Relaxed crystal structures

Fe3Rh5 (P4/mmm), relaxed in r2SCAN:
{"group": "P4/mmm", "cell": {"a": 3.872, "c": 7.116}, "sites": [["Fe", "1a", 0, 0, 0], ["Fe", "1c", 0.5, 0.5, 0], ["Fe", "1b", 0, 0, 0.5], ["Rh", "1d", 0.5, 0.5, 0.5], ["Rh", "4i", 0, 0.5, 0.2403]]}

Fe3RhN4 (I-42m), relaxed in r2SCAN:
{"group": "I-42m", "cell": {"a": 4.282, "c": 8.561}, "sites": [["Rh", "2a", 0, 0, 0], ["Fe", "2b", 0, 0, 0.5], ["Fe", "4d", 0, 0.5, 0.25], ["N", "8i", 0.2689, 0.2689, 0.1338]]}

Fe5RhN4 (P-4m2), relaxed in r2SCAN:
{"group": "P-4m2", "cell": {"a": 3.004, "c": 12.504}, "sites": [["Fe", "1a", 0, 0, 0], ["Fe", "2f", 0.5, 0.5, 0.1867], ["Fe", "2e", 0, 0, 0.3732], ["Rh", "1c", 0.5, 0.5, 0.5], ["N", "2g", 0, 0.5, 0.0934], ["N", "2g", 0, 0.5, 0.7196]]}

Fe5N4 (R3m), relaxed in r2SCAN:
{"group": "R3m", "cell": {"a": 6.595, "c": 7.918}, "sites": [["Fe", "3a", 0, 0, 0], ["Fe", "3a", 0, 0, 0.4863], ["Fe", "9b", 0.1554, 0.8446, 0.8159], ["N", "3a", 0, 0, 0.229], ["N", "9b", 0.164, 0.836, 0.5699]]}

Fe3Rh7 (Cmmm), relaxed in r2SCAN:
{"group": "Cmmm", "cell": {"a": 3.798, "b": 18.996, "c": 3.719}, "sites": [["Fe", "2a", 0, 0, 0], ["Rh", "2c", 0.5, 0, 0.5], ["Rh", "4i", 0, 0.4003, 0], ["Rh", "4j", 0, 0.0996, 0.5], ["Fe", "4i", 0, 0.1977, 0], ["Rh", "4j", 0, 0.2999, 0.5]]}
